Relaxed structures: amorphous SiO2/HfO2 with an oxide layer of 75% Ge and 25% Sn

Each slab has the added oxide between SiO2 below and HfO2 above. Learned potentials melted, quenched and relaxed it. DFT then relaxed only its middle, for up to 12 steps.

A slab (Ge6Hf24O112Si24Sn2), relaxed in r2SCAN:
168
Lattice="10.5 0 0 0 10.5 0 0 0 29" pbc="T T F"
O 3.967 4.629 5.05
O 3.258 1.998 5.285
O 1.226 3.705 5.341
O 4.621 7.228 5.382
Si 2.859 3.557 5.644
O 6.643 5.344 5.712
Si 5.016 5.669 5.796
O 6.356 9.007 6.047
O 9.648 1.973 6.113
O 9.304 4.615 6.093
O 3.869 9.921 6.101
O 8.404 7.239 6.15
Si 10.417 3.417 6.323
Si 4.815 8.59 6.316
O 8.76 9.915 6.274
Si 3.644 0.997 6.531
Si 8.084 5.656 6.477
Si 7.81 8.662 6.679
Si 8.967 0.831 7.062
O 5.014 1.647 7.12
O 2.965 3.715 7.256
O 4.716 5.544 7.374
O 7.546 1.38 7.62
O 2.458 1.23 7.674
O 0.539 3.223 7.842
O 4.599 8.04 7.846
O 2.336 6.853 8.03
O 8.011 5.58 8.106
Si 2.073 2.758 8.208
Si 6.07 1.26 8.267
Si 3.93 6.607 8.272
O 7.625 8.585 8.312
O 9.85 0.458 8.356
O 5.637 10.237 8.636
O 10.43 6.488 8.83
O 0.984 8.976 8.921
Si 1.218 7.402 9.066
Si 9.065 5.731 9.366
O 5.918 2.259 9.507
Si 6.668 9.266 9.462
Si 0.279 10.266 9.488
O 2.257 3.031 9.78
O 4.021 6.128 9.813
O 9.328 4.227 9.898
O 1.458 0.653 10.137
O 5.758 8.229 10.268
O 1.692 7.166 10.589
O 7.528 10.093 10.623
O 8.486 6.453 10.723
O 9.982 9.658 10.734
Si 1.524 2.067 10.897
Si 6.233 2.418 11.078
Si 3.025 6.427 11.076
O 10.491 2.387 11.246
O 7.833 2.478 11.27
Si 9.207 3.359 11.26
O 5.46 3.721 11.648
Si 8.74 9.744 11.704
O 2.594 5.098 11.842
Si 5.357 7.881 11.796
O 5.531 1.172 11.855
O 3.835 7.443 12.031
O 2.474 2.138 12.193
O 6.317 6.656 12.186
Si 7.921 6.817 12.208
O 8.371 8.358 12.414
Sn 3.692 3.641 12.464
O 9.221 4.23 12.591
O 5.598 9.174 12.703
O 9.306 0.098 13.024
Si 5.428 0.189 13.123
O 8.281 6.254 13.697
O 3.975 0.403 13.837
O 6.605 0.516 14.174
O 3.867 4.074 14.313
Hf 9.025 4.479 14.538
Ge 9.997 9.91 14.501
O 0.826 8.811 14.634
O 7.66 3.072 14.823
O 0.134 3.416 14.908
O 6.209 7.441 15.081
Ge 6.809 1.722 15.413
O 10.089 6.387 15.415
Ge 3.804 0.896 15.479
O 8.718 9.168 15.477
O 2.403 1.975 15.576
Sn 8.151 7.207 15.626
O 10.278 0.703 15.735
O 3.231 7.283 15.718
O 5.083 2.125 15.798
Ge 0.669 2.192 15.959
Ge 4.897 7.071 16.124
Hf 1.197 7.383 16.072
Hf 3.666 3.902 16.229
O 7.863 5.288 16.312
O 1.966 4.925 16.514
O 3.994 10.139 16.606
O 7.533 0.893 16.725
O 5.05 5.327 16.714
O 0.723 8.938 17.441
Hf 8.603 9.98 17.542
O 0.511 2.874 17.602
O 5.48 7.911 17.605
O 8.173 7.936 17.598
O 3.432 2.769 17.872
Hf 6.762 4.855 17.938
O 0.495 6.475 17.934
O 6.692 2.966 18.116
Ge 1.136 4.749 18.09
Hf 4.46 9.496 18.416
O 2.969 7.959 18.467
O 9.72 0.59 18.752
Si 1.64 8.956 18.779
O 7 9.937 18.877
O 2.475 10.339 19.053
O 2.508 5.135 19.177
O 8.028 5.892 19.172
O 10.339 4.527 19.331
O 5.503 5.87 19.293
Hf 6.893 7.689 19.341
O 4.877 0.59 19.47
Hf 6.615 1.662 19.631
Hf 3.328 1.906 19.594
Hf 10.181 2.308 19.552
Hf 9.895 6.594 19.661
Hf 3.719 6.512 19.758
O 1.042 8.167 20.069
O 4.983 8.281 20.143
O 1.54 2.635 20.204
O 8.352 2.717 20.187
O 5.027 2.898 20.214
O 8.648 8.146 20.197
O 3.234 1.653 21.804
O 6.731 1.655 21.802
O 10.229 1.652 21.799
O 3.233 6.903 21.802
O 6.727 6.903 21.804
O 10.232 6.902 21.799
O 3.235 4.18 21.995
O 6.728 4.181 21.996
O 10.233 4.178 21.994
O 3.234 9.429 21.995
O 6.73 9.431 21.994
O 10.232 9.43 21.994
Hf 1.484 3.064 22.282
Hf 4.981 3.063 22.286
Hf 8.48 3.064 22.284
Hf 1.482 8.315 22.281
Hf 4.982 8.313 22.285
Hf 8.481 8.315 22.283
Hf 3.234 0.399 23.386
Hf 6.732 0.4 23.386
Hf 10.233 0.402 23.384
Hf 3.233 5.649 23.386
Hf 6.731 5.649 23.388
Hf 10.233 5.65 23.383
O 1.478 1.695 23.756
O 4.986 1.694 23.762
O 8.484 1.694 23.759
O 1.485 4.502 23.809
O 4.98 4.499 23.817
O 8.481 4.5 23.81
O 1.479 6.944 23.753
O 4.982 6.942 23.76
O 8.483 6.941 23.753
O 1.484 9.754 23.807
O 4.983 9.751 23.813
O 8.481 9.752 23.809

A slab (Ge6Hf24O112Si24Sn2), relaxed in r2SCAN:
168
Lattice="10.5 0 0 0 10.5 0 0 0 30" pbc="T T F"
O 2.502 4.258 5.465
O 5.231 5.897 5.687
O 10.445 3.09 5.883
Si 3.899 4.96 6.114
O 7.493 2.953 6.309
O 7.966 6.501 6.344
O 4.702 3.563 6.442
Si 1.437 3.488 6.478
Si 9.06 3.06 6.824
Si 6.396 6.218 6.831
O 0.376 6.528 6.856
O 2.119 2.193 7.142
O 3.147 6.063 7.087
Si 6.14 3.351 7.191
Si 9.309 6.097 7.226
O 9.16 4.525 7.468
O 5.918 7.503 7.687
O 1.319 4.409 7.838
O 6.425 4.864 7.768
Si 1.668 5.991 7.777
O 9.197 1.808 7.857
O 5.834 2.175 8.261
O 5.696 10.062 8.425
O 3.481 0.656 8.507
Si 2.323 1.757 8.694
O 9.209 6.753 8.675
Si 6.169 8.598 8.846
Si 5.029 0.92 8.925
O 7.749 8.847 9.037
O 0.892 1.212 9.216
Si 9.854 1.72 9.339
O 1.892 6.64 9.257
O 2.921 2.757 9.847
Si 8.563 7.669 9.822
O 5.293 8.004 10.049
O 8.953 0.598 10.142
O 9.785 3.136 10.132
O 5.041 1.312 10.507
O 7.502 6.77 10.604
Si 1.622 6.203 10.784
O 0.157 5.521 10.879
O 9.543 8.452 10.996
Si 3.781 2.153 11.129
Si 6.058 7.207 11.253
Si 9.913 4.153 11.392
O 2.702 5.312 11.521
O 1.591 7.661 11.51
O 5.207 5.89 11.602
O 2.856 1.032 11.84
O 8.47 4.527 12.008
Sn 9.023 10.452 12.022
O 4.282 3.383 12.052
Si 0.347 8.432 12.097
O 6.279 8.505 12.206
Si 4.076 4.983 12.324
O 0.611 10.046 12.265
O 0.332 3.575 12.59
O 9.207 1.627 12.909
Si 1.968 0.377 13.026
O 7.264 6.476 13.255
Si 8.15 5.154 13.488
O 10.35 7.924 13.508
Si 10.403 2.421 13.66
O 8.134 9.503 13.737
O 1.288 1.607 13.797
Ge 6.901 8.12 13.812
O 4.053 5.352 13.886
O 2.78 9.864 13.933
O 9.536 5.512 14.2
O 1.646 5.807 14.368
O 7.529 4.041 14.458
Ge 0.203 6.632 14.722
O 5.367 8.077 14.685
O 9.855 2.845 15.116
Si 3.095 5.856 15.141
O 10.409 0.068 15.265
O 7.628 7.795 15.593
Si 8.363 3.358 15.714
O 3.26 7.348 15.694
Hf 3.776 9.352 15.664
O 4.958 0.553 15.76
Hf 9.224 9.115 15.813
O 7.467 2.025 16.03
O 2.502 2.171 16.114
O 10.42 7.576 16.117
O 3.047 4.697 16.264
Ge 5.983 7.432 16.341
Sn 1.069 0.951 16.535
Ge 5.949 1.564 16.765
O 5.526 5.858 16.767
O 2.253 9.814 16.849
O 8.701 4.371 16.875
Si 3.293 3.279 16.964
O 4.93 3.052 17.112
O 5.341 8.84 17.128
O 8.807 9.873 17.451
O 6.375 0.897 18.329
O 0.603 0.668 18.416
O 2.738 3.164 18.498
Hf 5.672 4.865 18.632
O 7.326 5.995 18.639
O 10.384 3.067 18.666
O 3.657 0.48 18.791
O 7.135 3.431 18.814
Hf 9.001 4.488 18.902
O 0.515 5.522 18.854
O 3.591 8.423 18.936
O 3.555 5.452 18.966
O 0.057 8.64 18.963
O 7.23 8.8 19.107
Hf 1.963 9.731 19.128
Hf 5.289 9.701 19.15
Ge 8.916 9.516 19.203
Ge 1.989 4.659 19.463
O 8.809 0.632 19.981
Hf 0.061 1.867 20.159
Hf 6.986 1.967 20.197
Hf 3.612 1.849 20.285
Hf 0.217 7.067 20.344
Hf 7.255 7.119 20.309
O 5.516 5.989 20.352
O 9.011 5.96 20.45
Hf 3.703 7.026 20.364
O 5.222 3.224 20.507
O 1.837 0.717 20.564
O 5.397 0.678 20.633
O 8.833 3.14 20.73
O 1.848 3.312 20.716
O 1.951 5.956 20.794
O 5.352 8.448 20.79
O 1.875 8.466 20.78
O 8.957 8.488 20.797
O 0.119 2.084 22.412
O 3.617 2.084 22.412
O 7.119 2.087 22.411
O 0.12 7.335 22.414
O 3.618 7.335 22.415
O 7.122 7.336 22.414
O 0.125 4.612 22.608
O 3.624 4.611 22.608
O 7.124 4.613 22.606
O 0.123 9.86 22.608
O 3.623 9.86 22.608
O 7.123 9.861 22.605
Hf 1.873 3.496 22.898
Hf 5.374 3.497 22.895
Hf 8.874 3.498 22.896
Hf 1.872 8.747 22.899
Hf 5.373 8.748 22.897
Hf 8.873 8.748 22.898
Hf 0.123 0.833 23.996
Hf 3.624 0.833 23.996
Hf 7.124 0.834 23.994
Hf 0.125 6.083 23.998
Hf 3.625 6.081 23.998
Hf 7.125 6.082 23.997
O 1.87 2.126 24.371
O 5.371 2.127 24.367
O 8.871 2.127 24.367
O 1.876 4.934 24.423
O 5.376 4.936 24.422
O 8.875 4.936 24.421
O 1.87 7.376 24.373
O 5.371 7.377 24.369
O 8.873 7.377 24.371
O 1.874 10.185 24.422
O 5.375 10.186 24.421
O 8.873 10.186 24.421

A slab (Ge6Hf24O112Si24Sn2), relaxed in r2SCAN:
168
Lattice="10.5 0 0 0 10.5 0 0 0 29" pbc="T T F"
O 4.016 4.548 5.432
O 9.2 5.596 5.504
O 5.059 8.904 5.513
O 6.581 5.103 5.638
O 1.372 5.433 5.551
O 3.246 7.139 5.612
O 7.426 7.683 5.678
O 5.934 2.507 5.796
O 7.062 10.428 5.75
O 8.515 2.015 5.899
O 2.529 9.743 5.89
Si 2.9 5.617 6.019
O 0.161 3.307 6.072
Si 5.436 4.038 6.104
Si 7.759 6.128 6.087
O 0.315 0.647 6.202
Si 0.003 4.905 6.225
Si 3.629 8.592 6.184
Si 6.535 8.962 6.179
Si 7.073 1.446 6.33
Si 9.963 1.967 6.602
Si 1.467 10.311 6.975
O 2.956 5.472 7.645
O 5.168 4.098 7.719
O 7.894 6.068 7.697
O 0.84 8.974 7.694
O 10.377 5.223 7.824
O 3.792 8.636 7.819
O 6.391 8.9 7.818
O 7.075 1.338 7.948
O 2.117 0.875 8.049
O 9.82 1.981 8.222
O 5.305 6.587 8.178
Si 4.356 5.309 8.443
O 4.625 1.343 8.528
Si 5.158 8.145 8.561
Si 9.157 5.873 8.677
Si 10.489 8.724 9.042
O 9.485 10.001 9.082
Si 6.11 1.535 9.195
O 9.686 7.325 9.178
Si 3.157 1.237 9.259
Si 9.863 1.003 9.587
O 6.523 2.943 9.882
O 8.527 4.93 9.851
O 3.987 5.295 9.987
O 5.202 8.452 10.116
O 2.815 2.508 10.25
O 3.149 10.416 10.2
O 6.33 0.359 10.279
O 1.003 8.737 10.311
O 0.742 0.793 10.48
O 7.747 8.53 10.615
O 8.835 1.446 10.743
Si 7.398 4.066 10.669
Si 6.368 9.36 10.807
Si 1.741 10.053 10.914
O 6.279 5.102 11.21
Si 4.681 5.198 11.439
O 1.104 4.057 11.731
Si 2.488 3.148 11.768
O 10.218 6.302 11.76
O 8.114 3.471 11.979
Sn 8.769 7.573 11.953
O 3.854 4.014 12.129
Si 8.528 1.927 12.284
O 4.543 6.534 12.355
O 5.972 9.3 12.374
O 2.174 9.758 12.423
Si 0.406 5.164 12.748
O 9.681 9.051 12.82
O 2.328 2.125 12.994
Ge 5.541 7.764 13.048
O 7.348 1.165 13.054
O 7.241 7.017 13.234
O 9.847 1.822 13.25
O 1.739 5.738 13.515
O 9.712 4.819 13.798
Si 2.704 9.34 13.879
O 4.152 8.477 13.991
O 1.585 8.29 14.418
Ge 10.377 8.706 14.388
O 4.816 2.031 14.567
O 2.87 0.041 14.898
Hf 6.446 1.121 14.851
Ge 9.937 1.355 14.928
Sn 2.885 2.055 14.933
O 6.833 4.203 14.901
Hf 8.215 5.66 14.884
Ge 2.392 5.569 15.126
O 9.64 7.326 15.127
O 3.408 4.097 15.192
O 6.061 9.787 15.332
O 10.172 10.167 15.282
O 8.341 1.566 15.72
O 0.851 2.076 15.717
O 3.821 6.497 15.682
O 6.392 6.637 15.695
Hf 5.293 4.906 15.873
Hf 4.827 8.438 16.127
O 1.117 5.363 16.229
O 8.658 5.586 16.815
O 5.995 1.883 17.094
O 3.045 2.151 17.139
Hf 0.172 6.844 17.179
O 1.684 8.016 17.377
O 3.961 9.478 17.477
O 9.024 8.08 17.644
O 9.484 3.044 17.652
O 6.022 8.092 17.688
Hf 8.018 1.65 17.82
O 5.811 4.986 17.791
Hf 0.886 1.881 17.965
Hf 7.458 6.779 17.976
O 9.763 0.555 18.096
Ge 4.491 1.848 18.12
O 7.417 0.038 18.848
O 1.776 0.416 18.775
O -0.001 5.841 18.855
Hf 2.387 9.072 18.94
Hf 9.484 4.288 19.216
Hf 5.66 9.415 19.2
Hf 9.229 9.365 19.173
O 4.577 0.602 19.308
O 4.643 3.195 19.326
Ge 6.166 4.182 19.401
O 7.487 2.89 19.471
O 7.565 5.385 19.489
O 0.551 2.956 19.615
O 7.552 8.125 19.684
O 4.101 8.198 19.726
O 0.499 8.491 19.661
O 2.359 4.138 21.289
O 5.861 4.139 21.288
O 9.359 4.138 21.287
O 2.358 9.39 21.3
O 5.861 9.389 21.298
O 9.357 9.39 21.303
O 2.359 1.609 21.487
O 5.856 1.61 21.488
O 9.357 1.611 21.489
O 2.359 6.864 21.492
O 5.857 6.863 21.492
O 9.359 6.863 21.493
Hf 0.609 2.724 21.77
Hf 4.108 2.724 21.772
Hf 7.607 2.725 21.77
Hf 0.609 7.978 21.785
Hf 4.109 7.976 21.782
Hf 7.608 7.977 21.784
Hf 2.358 0.141 22.882
Hf 5.858 0.139 22.881
Hf 9.357 0.142 22.884
Hf 2.358 5.386 22.875
Hf 5.857 5.386 22.875
Hf 9.357 5.385 22.875
O 0.608 4.09 23.245
O 4.109 4.09 23.245
O 7.611 4.091 23.245
O 0.608 1.286 23.299
O 4.106 1.284 23.303
O 7.606 1.286 23.3
O 0.608 6.53 23.304
O 4.107 6.53 23.305
O 7.606 6.531 23.303
O 0.609 9.344 23.26
O 4.112 9.342 23.256
O 7.606 9.344 23.259

A slab (Ge6Hf24O112Si24Sn2), relaxed in r2SCAN:
168
Lattice="10.5 0 0 0 10.5 0 0 0 29" pbc="T T F"
O 6.726 3.791 5.05
O 4.233 2.712 5.12
O 1.91 1.123 5.509
O 9.252 4.657 5.546
Si 5.255 3.833 5.735
O 4.84 5.424 5.714
O 0.233 6.815 5.863
O 0.331 9.541 5.885
Si 3.357 1.663 6.036
Si 7.985 3.82 6.078
O 4.16 0.255 6.264
O 8.543 8.26 6.339
O 8.288 2.269 6.396
Si 10.364 5.351 6.501
Si 10.164 8.204 6.498
Si 1.011 0.326 6.611
O 1.026 4.237 6.644
O 6.202 9.382 6.738
O 4.175 7.852 6.87
Si 4.406 6.244 7.079
Si 4.647 9.438 7.117
O 10.489 1.35 7.316
O 2.946 2.609 7.317
O 5.408 3.419 7.332
Si 7.622 9.087 7.391
O 7.623 4.59 7.468
O 3.037 5.492 7.47
Si 8.918 1.454 7.635
Si 2.288 4.052 7.645
O 8.337 10.475 7.728
O 1.908 10.267 7.835
O 9.9 5.67 8.034
O 10.433 8.205 8.112
Si 6.268 4.406 8.321
O 5.475 5.844 8.288
O 4.267 9.809 8.658
O 7.386 8.302 8.777
O 8.599 2.178 9.032
Si 10.288 6.881 9.039
Si 2.72 10.108 9.201
O 1.871 4.085 9.266
O 1.223 6.585 9.691
O 6.771 3.893 9.786
O 2.646 1.031 9.986
O 1.937 9.038 10.116
O 9.167 6.992 10.186
Si 8.25 8.373 10.161
Si 7.695 2.618 10.3
Si 1.699 5.231 10.43
O 9.337 9.543 10.42
O 6.538 1.651 10.902
O 3.124 5.481 11.17
O 7.171 8.192 11.317
O 8.897 2.729 11.443
O 0.447 5.029 11.527
Sn 0.541 9.411 11.517
Si 2.474 1.269 11.58
O 1.144 2.294 11.785
O 3.959 1.771 12.011
O 5.612 6.219 12.105
Si 5.557 1.484 12.204
Si 10.103 2.01 12.259
Si 4.059 5.861 12.449
O 2.03 10.438 12.369
Ge 9.999 6.207 12.473
Si 6.935 7.087 12.467
O 8.241 6.092 12.57
O 0.174 7.795 12.578
O 9.959 0.435 12.665
O 5.846 10.469 12.69
O 3.391 7.139 13.2
O 5.989 2.602 13.304
O 4.075 4.541 13.385
O 6.746 7.991 13.8
O 9.811 2.502 13.867
O 10.354 5.514 14.126
Ge 6.525 9.694 14.09
Si 5 3.499 14.239
Si 3.464 7.798 14.695
O 3.3 9.416 14.652
O 8.094 10.267 14.717
Ge 10.125 3.909 14.835
Hf 9.901 0.501 14.976
O 3.978 2.507 15.023
O 5.933 4.355 15.239
O 0.552 9.526 15.315
O 1.3 3.883 15.371
O 4.784 7.259 15.437
O 1.626 1.329 15.543
O 5.716 10.228 15.509
O 2.217 7.321 15.59
Ge 2.15 10.118 15.788
Ge 2.667 2.912 16.125
Hf 0.981 5.991 16.118
O 9.33 4.146 16.311
Sn 4.926 5.576 16.406
O 3.167 4.714 16.541
O 10.035 7.11 16.651
O 9.073 0.881 16.81
Hf 7.068 0.075 16.929
O 2.712 9.899 17.434
O 2.997 2.235 17.74
O 7.855 8.897 17.686
O 5.915 1.693 17.775
O 5.948 5.98 17.927
O 0.966 5.375 18.015
O 5.514 9.635 18.045
O 0.276 2.233 18.223
O 10.496 9.583 18.329
Hf 4.188 0.592 18.352
Hf 9.709 4.144 18.358
Hf 9.354 7.749 18.405
Ge 9.729 0.745 18.614
O 8.62 5.758 18.734
O 8.312 3.039 19.072
O 8.01 0.483 19.217
O 2.707 7.627 19.396
Hf 6.635 2.337 19.627
Hf 1.615 9.258 19.611
Hf 1.758 2.451 19.682
Hf 6.774 6.001 19.674
Hf 6.68 9.202 19.662
O 2.762 0.568 19.8
O 2.855 4.112 19.826
Hf 1.883 5.826 19.761
O 0.263 7.584 20.034
O 8.011 7.756 19.974
O 5.454 0.614 20.137
O 0.29 4.114 20.138
O 5.856 4.124 20.095
O 0.201 0.709 20.176
O 5.518 7.595 20.164
O 1.436 2.367 21.78
O 6.686 2.37 21.78
O 1.434 5.858 21.782
O 6.685 5.86 21.782
O 1.432 9.358 21.778
O 6.682 9.363 21.776
O 4.159 2.36 21.98
O 9.407 2.361 21.974
O 4.156 5.858 21.981
O 9.406 5.861 21.978
O 4.154 9.356 21.974
O 9.405 9.362 21.968
Hf 0.02 0.611 22.26
Hf 5.268 0.608 22.262
Hf 0.023 4.111 22.264
Hf 5.273 4.11 22.268
Hf 0.019 7.61 22.261
Hf 5.268 7.608 22.264
Hf 2.684 2.357 23.367
Hf 7.934 2.36 23.364
Hf 2.683 5.855 23.369
Hf 7.934 5.86 23.367
Hf 2.681 9.354 23.365
Hf 7.933 9.36 23.36
O 1.386 0.612 23.734
O 6.637 0.614 23.733
O 1.389 4.11 23.742
O 6.64 4.113 23.743
O 1.386 7.607 23.737
O 6.638 7.615 23.735
O 3.826 0.602 23.787
O 9.078 0.608 23.785
O 3.832 4.106 23.794
O 9.082 4.109 23.788
O 3.827 7.607 23.792
O 9.079 7.613 23.786

A slab (Ge6Hf24O112Si24Sn2), relaxed in r2SCAN:
168
Lattice="10.5 0 0 0 10.5 0 0 0 30" pbc="T T F"
O 2.177 1.953 5.363
O 4.917 3.121 5.625
O 10.025 1.533 5.781
O 7.594 2.522 5.877
O 1.139 9.95 5.883
O 7.888 10.375 6.01
Si 1.027 1.058 6.141
Si 3.613 2.255 6.136
O 4.228 0.771 6.31
Si 8.544 1.323 6.426
O 7.317 7.693 6.407
Si 6.32 3.353 6.462
O 6.665 4.953 6.469
O 0.892 7.412 6.622
O 9.104 5.886 6.743
O 3.289 8.769 6.761
Si 1.653 8.799 6.93
O 0.946 4.78 6.964
Si 7.544 6.204 7.05
Si 7.343 9.203 7.01
Si 0.102 6.146 7.271
Si 4.272 9.977 7.279
O 3.107 3.1 7.436
O 5.803 9.532 7.402
O 1.308 1.248 7.747
O 6.145 2.661 7.94
Si 2.081 4.221 7.971
O 8.712 1.345 8.07
O 3.034 5.487 8.327
O 8.376 9.32 8.29
O 1.35 9.315 8.472
O 7.179 6.339 8.629
O 3.615 0.023 8.664
Si 2.012 0.276 8.858
O 10.498 6.438 8.851
Si 8.544 0.18 9.194
Si 6.415 2.023 9.438
O 1.214 4.136 9.416
O 6.949 0.492 9.586
Si 3.614 5.851 9.833
O 5.042 6.62 9.856
O 7.73 2.768 10.042
Si 0.238 5.329 10.003
Si 6.592 6.381 10.089
O 1.637 0.944 10.269
O 9.279 4.742 10.259
O 5.166 2.322 10.4
O 9.478 0.021 10.45
O 2.684 6.983 10.52
O 3.719 4.556 10.788
O 7.443 7.442 10.918
Si 8.136 3.966 10.976
O 6.746 4.926 10.957
O 0.529 6.075 11.414
Sn 5.142 3.668 11.843
Si 1.608 1.056 11.878
Si 1.829 6.936 11.892
Si 9.353 10.373 12.07
O 2.946 0.385 12.436
O 1.416 2.613 12.413
Si 7.898 7.703 12.447
O 8.455 3.472 12.462
O 1.643 8.407 12.495
O 9.052 8.836 12.466
O 0.318 0.319 12.567
O 8.2 0.827 12.646
O 8.44 6.278 13.041
O 6.155 2.454 13.107
O 2.403 6.023 13.081
O 6.584 8.211 13.188
Si 7.748 2.241 13.316
O 5.035 4.978 13.343
Sn 2.757 9.436 13.77
Si 1.201 3.183 13.913
O 10.474 4.279 14.141
Ge 3.589 5.427 14.153
O 4.158 8.07 14.173
Ge 9.451 5.721 14.339
O 2.628 3.816 14.443
O 0.051 7.062 14.595
Si 5.747 8.267 14.571
O 8.369 2.315 14.799
O 3.305 0.403 15.042
O 0.851 2.127 15.095
O 5.97 9.728 15.213
O 1.28 9.441 15.33
O 6.32 7.103 15.526
O 8.934 9.444 15.603
Ge 10.388 8.428 15.653
O 8.619 5.306 15.822
O 3.515 5.695 15.855
Hf 5.013 0.717 16.13
Hf 9.578 2.947 16.249
O 5.491 2.643 16.346
Hf 1.845 0.599 16.625
Hf 2.551 4.015 16.627
O 2.921 2.186 17.027
O 0.585 4.406 17.018
Hf 7.18 6.309 17.125
Ge 8.009 9.685 17.081
O 6.832 0.456 17.335
O 10.37 7.79 17.257
O 0.047 1.48 17.369
O 8.088 3.112 17.485
O 3.854 10.467 17.501
Ge 6.349 3.233 17.74
O 6.016 4.933 17.854
O 7.513 8.193 17.86
Hf 0.203 6.061 18.15
O 5.069 7.395 18.245
O 3.219 4.713 18.32
O 2.094 7.141 18.36
O 8.803 6.126 18.492
Ge 3.71 6.349 18.549
O 1.635 10.137 18.525
O 8.925 10.131 18.545
O 5.838 2.376 19.212
Hf 3.464 0.502 19.438
Hf 0.06 0.791 19.423
Hf 7.205 0.694 19.514
O 5.374 10.303 19.581
O 1.862 1.909 19.707
O 8.876 1.944 19.768
Hf 8.707 7.957 19.893
O 0.202 6.641 20.138
Hf 1.662 8.284 20.067
Hf 5.467 8.316 20.12
O 3.761 6.631 20.295
O 7.048 6.798 20.294
O 10.468 9.288 20.32
O 3.385 9.213 20.369
O 7.352 9.308 20.44
O 0.154 3.997 21.087
O 3.648 3.965 21.158
O 7.168 4.001 21.163
O 3.796 1.437 21.333
O 0.144 1.449 21.426
O 7.014 1.476 21.411
Hf 1.9 2.956 21.535
Hf 5.415 3.025 21.596
Hf 8.905 2.989 21.585
O 1.879 7.428 21.985
O 5.381 7.427 21.979
O 8.893 7.424 21.984
Hf 0.151 5.891 22.183
Hf 3.651 5.894 22.182
Hf 7.155 5.892 22.181
O 5.389 10 22.65
O 1.9 4.905 22.68
O 5.401 4.908 22.679
O 8.899 4.901 22.689
O 1.884 9.999 22.661
O 8.884 9.995 22.664
Hf 0.13 0.597 23.209
Hf 3.631 0.6 23.198
Hf 7.132 0.599 23.21
O 1.889 1.935 23.364
O 5.388 1.935 23.366
O 8.89 1.931 23.382
Hf 1.886 8.331 23.79
Hf 5.387 8.336 23.785
Hf 8.89 8.327 23.792
O 0.141 7.076 23.928
O 3.64 7.08 23.922
O 7.14 7.082 23.919
O 0.136 9.517 24.51
O 3.642 9.522 24.502
O 7.13 9.52 24.51
